Relaxed surfaces of Hg4CdSe5 (I-4m2)

Miller indices refer to the conventional cell with roughly a = 4.3 Å, c = 30.3 Å. A slab's termination, or an adsorbate's site, needn't be the most stable one. Unless it was free, the lattice is the bulk crystal's, which may come from another functional.

A (001) slab (2 Cd, 8 Hg and 10 Se atoms), relaxed in LDA with the first 10 atoms held:
20
Lattice="6.0525 0 0 0 6.0525 0 0 0 29.5104" pbc="T T F"
Se 4.539 1.513 11.748
Se 1.513 4.539 11.748
Hg 0 0 13.269
Hg 3.026 3.026 13.269
Se 1.513 1.513 14.786
Se 4.539 4.539 14.786
Hg 3.026 0 16.306
Hg 0 3.026 16.306
Se 4.539 1.513 17.828
Se 1.513 4.539 17.828
Hg 0 0 8.503
Se 1.715 1.715 8.637
Se 4.337 4.337 8.637
Hg 3.026 0 10.206
Hg 0 3.026 10.206
Cd 0 0 19.329
Cd 3.026 3.026 19.329
Se 1.715 1.311 20.864
Se 4.337 4.741 20.864
Hg 0 3.026 20.99

A (100) slab (5 Cd, 20 Hg and 25 Se atoms), relaxed in LDA:
50
Lattice="4.2797 0 0 0 30.2607 0 0 0 22.9395" pbc="T T F"
Se 0 4.532 6.999
Se 0 10.614 6.999
Se 0 16.633 6.965
Se 0 22.66 7.002
Se 0 28.784 7.051
Hg 2.14 3.339 7.745
Hg 2.14 9.419 7.747
Cd 2.14 15.467 7.711
Hg 2.14 21.463 7.749
Hg 2.14 27.588 7.779
Hg 0 5.914 9.192
Hg 0 11.987 9.198
Hg 0 17.958 9.195
Hg 0 24.04 9.195
Cd 0 30.136 9.256
Se 2.14 1.372 9.389
Se 2.14 7.45 9.386
Se 2.14 13.524 9.363
Se 2.14 19.496 9.39
Se 2.14 25.578 9.375
Hg 2.14 2.996 11.47
Se 0 4.519 11.47
Hg 2.14 9.067 11.47
Se 0 10.59 11.47
Cd 2.14 15.056 11.47
Se 0 16.555 11.47
Hg 2.14 21.117 11.47
Se 0 22.642 11.47
Hg 2.14 27.17 11.47
Se 0 28.709 11.47
Se 2.14 19.496 13.55
Se 2.14 1.372 13.551
Se 2.14 7.45 13.554
Se 2.14 13.524 13.576
Se 2.14 25.578 13.564
Hg 0 5.914 13.747
Hg 0 11.987 13.741
Hg 0 17.958 13.745
Hg 0 24.04 13.744
Cd 0 30.136 13.684
Hg 2.14 3.339 15.194
Hg 2.14 9.419 15.192
Cd 2.14 15.467 15.229
Hg 2.14 21.463 15.19
Hg 2.14 27.588 15.161
Se 0 4.532 15.941
Se 0 10.614 15.94
Se 0 22.66 15.938
Se 0 28.784 15.888
Se 0 16.633 15.975

A (116) slab (4 Cd, 16 Hg and 20 Se atoms), relaxed in LDA with the first 20 atoms held:
40
Lattice="6.0525 0 0 0 17.6451 0 0 0 26.3249" pbc="T T F"
Se 4.539 8.314 10.833
Hg 3.026 17.11 10.817
Se 1.513 15.026 11.332
Hg 0 6.234 11.35
Se 4.539 4.151 11.865
Cd 3.026 12.974 11.865
Hg 0 2.069 12.38
Se 1.513 10.922 12.398
Hg 3.026 8.838 12.913
Se 4.539 17.634 12.897
Se 1.513 6.756 13.428
Hg 0 15.553 13.412
Hg 3.026 4.677 13.945
Se 4.539 13.469 13.927
Se 1.513 2.594 14.46
Cd 0 11.417 14.46
Hg 3.026 0.512 14.975
Se 4.539 9.365 14.993
Hg 0 7.281 15.508
Se 1.513 16.077 15.492
Se 4.43 3.002 7.617
Hg 0.058 4.589 8.356
Se 4.315 16.514 8.586
Hg 5.608 1.006 8.873
Se 1.74 6.052 9.318
Se 4.297 12.48 9.638
Hg 3.016 3.803 9.735
Cd 5.564 14.666 9.814
Se 1.574 1.622 10.316
Hg 5.546 10.63 10.812
Hg 2.52 13.761 15.513
Se 4.6 5.123 16.009
Cd 2.538 9.725 16.51
Hg 6.042 2.943 16.59
Se 1.271 11.911 16.687
Se 4.766 0.694 17.007
Hg 2.581 5.74 17.452
Se 1.289 7.876 17.739
Hg 3.085 2.157 17.969
Se 1.403 3.744 18.708

A (1 1 10) slab (5 Cd, 20 Hg and 25 Se atoms), relaxed in LDA:
50
Lattice="6.0525 0 0 0 21.3981 0 0 0 22.978" pbc="T T F"
Se 4.557 2.126 7.012
Se 4.559 6.408 7.011
Se 4.564 10.709 7.005
Se 4.538 14.987 7.016
Se 4.482 19.298 7.076
Cd 5.729 -0.001 7.794
Hg 5.751 4.268 7.764
Hg 5.738 8.558 7.754
Hg 5.742 12.856 7.769
Hg 5.681 17.155 7.767
Hg 3.201 2.135 9.217
Hg 3.187 6.416 9.209
Hg 3.162 10.708 9.182
Hg 3.186 14.997 9.227
Cd 3.132 19.252 9.287
Se 1.648 -0.001 9.398
Se 1.66 4.271 9.412
Se 1.653 8.557 9.397
Se 1.649 12.854 9.415
Se 1.623 17.124 9.393
Hg 0.03 0.003 11.479
Se 4.565 2.139 11.508
Hg 0.043 4.273 11.493
Se 4.579 6.419 11.489
Hg 0.043 8.566 11.485
Se 4.565 10.7 11.47
Hg 0.03 12.836 11.499
Se 4.588 15.006 11.495
Cd 0.079 17.118 11.489
Se 4.588 19.231 11.483
Se 1.653 4.282 13.581
Se 1.66 8.567 13.566
Se 1.648 12.84 13.58
Se 1.623 17.113 13.584
Se 1.649 21.382 13.563
Cd 3.132 14.984 13.691
Hg 3.162 2.131 13.796
Hg 3.187 6.422 13.769
Hg 3.201 10.704 13.761
Hg 3.186 19.24 13.751
Hg 5.738 4.28 15.224
Hg 5.751 8.571 15.214
Cd 5.729 12.84 15.184
Hg 5.681 17.082 15.211
Hg 5.742 21.381 15.209
Se 4.482 14.938 15.902
Se 4.564 2.129 15.973
Se 4.559 6.43 15.967
Se 4.557 10.712 15.966
Se 4.538 19.249 15.962

A (001) slab (2 Cd, 8 Hg and 10 Se atoms), relaxed in LDA with the first 10 atoms held:
20
Lattice="6.0525 0 0 0 6.0525 0 0 0 29.5104" pbc="T T F"
Se 4.539 1.513 11.749
Se 1.513 4.539 11.749
Hg 0 0 13.269
Hg 3.026 3.026 13.269
Se 1.513 1.513 14.79
Se 4.539 4.539 14.79
Cd 3.026 0 16.276
Cd 0 3.026 16.276
Se 4.539 1.513 17.762
Se 1.513 4.539 17.762
Hg 0 0 8.503
Se 1.715 1.715 8.638
Se 4.337 4.337 8.638
Hg 3.026 0 10.207
Hg 0 3.026 10.207
Hg 0 0 19.304
Hg 3.026 3.026 19.304
Se 1.715 1.312 20.872
Se 4.338 4.741 20.872
Hg 0 3.026 21.011

A (118) slab (10 Cd, 40 Hg and 50 Se atoms), relaxed in LDA with the first 38 atoms held:
100
Lattice="12.1049 0 0 3.0262 19.3767 0 0 0 26.1952" pbc="T T F"
Se 4.539 11.6 10.988
Se 10.592 11.6 10.988
Hg 6.052 9.466 11.219
Hg 12.105 9.466 11.219
Se 4.539 7.334 11.451
Se 10.592 7.334 11.451
Hg 6.052 5.204 11.685
Hg 12.105 5.204 11.685
Se 4.539 3.072 11.916
Se 10.592 3.072 11.916
Hg 6.052 0.939 12.147
Hg 12.105 0.939 12.147
Se 7.566 18.185 12.381
Se 13.618 18.185 12.381
Hg 3.026 16.053 12.613
Hg 9.079 16.053 12.613
Se 7.566 13.92 12.844
Se 13.618 13.92 12.844
Cd 3.026 11.815 13.098
Cd 9.079 11.815 13.098
Se 7.566 9.709 13.351
Se 13.618 9.709 13.351
Hg 3.026 7.576 13.582
Hg 9.079 7.576 13.582
Se 1.513 5.444 13.814
Se 7.566 5.444 13.814
Hg 3.026 3.314 14.048
Hg 9.079 3.314 14.048
Se 1.513 1.181 14.279
Se 7.566 1.181 14.279
Hg 6.052 18.425 14.51
Hg 12.105 18.425 14.51
Se 4.539 16.295 14.744
Se 10.592 16.295 14.744
Hg 6.052 14.163 14.976
Hg 12.105 14.163 14.976
Se 4.539 12.029 15.207
Se 10.592 12.029 15.207
Se 11.244 7.187 7.38
Se 10.394 2.428 7.487
Se 4.491 2.473 7.531
Hg 11.161 4.776 7.686
Se 7.461 17.614 7.914
Se 13.564 17.747 7.914
Se 13.469 13.544 8.448
Hg 5.684 0.342 8.508
Hg 11.803 0.509 8.534
Hg 6.173 3.948 8.457
Se 7.403 13.53 8.454
Se 13.396 9.268 8.914
Cd 2.614 15.698 8.915
Hg 9.419 7.751 8.992
Se 7.387 9.247 8.964
Cd 8.703 15.642 8.97
Hg 2.507 11.449 9.384
Hg 8.562 11.471 9.388
Se 1.407 4.956 9.458
Hg 9.159 2.949 9.732
Hg 3.062 3.026 9.723
Se 7.819 5.261 9.673
Hg 2.508 7.257 9.84
Se 1.662 0.76 10.109
Se 7.656 0.751 10.075
Hg 6.148 17.931 10.147
Hg 12.239 17.972 10.13
Se 4.592 15.836 10.51
Se 10.682 15.859 10.539
Cd 6.076 13.688 10.677
Cd 12.149 13.681 10.669
Cd 12.123 9.931 15.515
Cd 6.103 9.96 15.53
Se 4.608 7.804 15.663
Se 10.666 7.761 15.678
Hg 6.15 5.695 16.044
Se 4.689 3.491 16.087
Se 10.68 3.509 16.12
Hg 12.238 5.666 16.071
Hg 8.561 16.392 16.352
Hg 6.092 1.227 16.473
Hg 12.18 1.31 16.459
Se 13.879 18.365 16.517
Se 7.451 18.685 16.741
Hg 2.507 12.116 16.812
Hg 8.565 12.22 16.805
Se 13.446 14.351 17.229
Hg 3.362 15.864 17.2
Cd 2.625 7.918 17.252
Cd 8.694 7.999 17.254
Se 7.337 14.387 17.283
Hg 9.208 0.301 17.735
Hg 2.726 3.733 17.662
Hg 8.706 3.914 17.688
Se 7.421 10.127 17.747
Se 13.451 10.056 17.742
Se 1.473 5.882 18.279
Se 7.448 6.014 18.284
Hg 5.093 18.855 18.509
Se 1.304 1.827 18.709
Se 7.525 1.775 18.663
Se 5.176 16.445 18.82

A (118) slab (10 Cd, 40 Hg and 50 Se atoms), relaxed in LDA with the first 38 atoms held:
100
Lattice="12.1049 0 0 3.0262 19.3767 0 0 0 26.1952" pbc="T T F"
Se 7.566 13.92 10.946
Se 13.618 13.92 10.946
Cd 3.026 11.815 11.2
Cd 9.079 11.815 11.2
Se 7.566 9.709 11.453
Se 13.618 9.709 11.453
Hg 3.026 7.576 11.684
Hg 9.079 7.576 11.684
Se 1.513 5.444 11.916
Se 7.566 5.444 11.916
Hg 3.026 3.314 12.15
Hg 9.079 3.314 12.15
Se 1.513 1.181 12.381
Se 7.566 1.181 12.381
Hg 6.052 18.425 12.613
Hg 12.105 18.425 12.613
Se 4.539 16.295 12.846
Se 10.592 16.295 12.846
Hg 6.052 14.163 13.078
Hg 12.105 14.163 13.078
Se 4.539 12.029 13.309
Se 10.592 12.029 13.309
Cd 6.052 9.924 13.563
Cd 12.105 9.924 13.563
Se 4.539 7.819 13.816
Se 10.592 7.819 13.816
Hg 6.052 5.685 14.047
Hg 12.105 5.685 14.047
Se 4.539 3.553 14.279
Se 10.592 3.553 14.279
Hg 6.052 1.423 14.513
Hg 12.105 1.423 14.513
Se 7.566 18.667 14.744
Se 13.618 18.667 14.744
Hg 3.026 16.534 14.976
Hg 9.079 16.534 14.976
Se 7.566 14.404 15.209
Se 13.618 14.404 15.209
Se 2.102 9.52 7.35
Se 1.286 4.759 7.493
Se 7.489 4.846 7.539
Hg 2.015 7.117 7.661
Se 7.464 0.587 7.926
Se 1.463 0.736 7.924
Se 4.421 15.859 8.37
Se 10.473 15.851 8.38
Hg 8.68 2.716 8.502
Hg 9.181 6.313 8.46
Hg 2.729 2.874 8.551
Se 4.318 11.659 8.93
Hg 5.656 18.037 8.887
Hg 12.421 10.111 8.997
Se 10.393 11.625 8.962
Hg 11.767 17.974 8.961
Se 4.409 7.342 9.439
Cd 5.571 13.816 9.364
Cd 11.613 13.811 9.361
Hg 12.166 5.3 9.744
Hg 6.062 5.419 9.739
Se 10.837 7.615 9.671
Hg 5.523 9.631 9.841
Hg 6.137 0.903 10.149
Hg 12.227 0.956 10.131
Se 4.695 3.126 10.118
Se 10.663 3.107 10.069
Se 7.624 18.178 10.521
Hg 3.127 15.995 10.619
Hg 9.154 16.011 10.617
Se 13.73 18.204 10.56
Hg 3.089 12.307 15.525
Hg 9.182 12.335 15.54
Se 13.676 10.123 15.634
Se 7.616 10.169 15.62
Cd 3.075 8.017 15.996
Cd 9.111 8.067 15.981
Se 1.568 5.873 16.147
Se 7.687 5.873 16.109
Hg 9.092 3.612 16.448
Hg 3.094 3.685 16.45
Hg 11.59 18.765 16.351
Se 1.775 1.361 16.518
Se 7.448 1.678 16.746
Hg 5.546 14.491 16.824
Hg 11.607 14.601 16.817
Hg 5.629 10.246 17.237
Hg 11.703 10.34 17.238
Se 4.369 16.723 17.227
Hg 6.394 18.231 17.197
Se 10.363 16.762 17.284
Cd 5.693 6.068 17.646
Hg 12.228 2.668 17.73
Cd 11.665 6.225 17.679
Se 4.403 12.43 17.772
Se 10.476 12.505 17.78
Se 4.429 8.204 18.196
Se 10.418 8.337 18.208
Hg 5.092 1.832 18.51
Se 10.529 4.12 18.665
Se 4.317 4.177 18.713
Se 8.205 18.8 18.826

A (101) slab (3 Cd, 12 Hg and 15 Se atoms), relaxed in LDA with the first 10 atoms held:
30
Lattice="4.2797 0 0 -2.1399 15.2809 0 0 0 26.4543" pbc="T T F"
Hg 2.14 8.098 11.428
Se 0 9.6 11.64
Cd 2.14 14.082 12.274
Se 2.14 0.272 12.482
Hg 0 4.786 13.12
Se 2.14 6.292 13.333
Hg 0 10.805 13.972
Se 2.14 12.312 14.185
Hg 2.14 1.479 14.814
Se 0 2.984 15.027
Se 0 10.4 7.218
Hg 2.14 9.146 7.735
Se 2.14 0.963 7.95
Cd 2.14 14.98 8.543
Se 2.14 6.883 8.996
Hg 0 5.515 9.501
Hg 0 11.342 9.683
Se 2.14 12.863 9.962
Hg 2.14 1.854 10.384
Se 0 3.396 10.831
Se 0 8.858 15.713
Hg 2.14 7.293 15.858
Cd 2.14 13.386 16.608
Se 0 14.868 16.629
Hg 0 4.235 17.443
Hg 0 10.605 17.601
Se 2.14 5.673 17.775
Hg 2.14 1.376 18.509
Se 2.14 11.662 18.525
Se 0 2.416 19.368
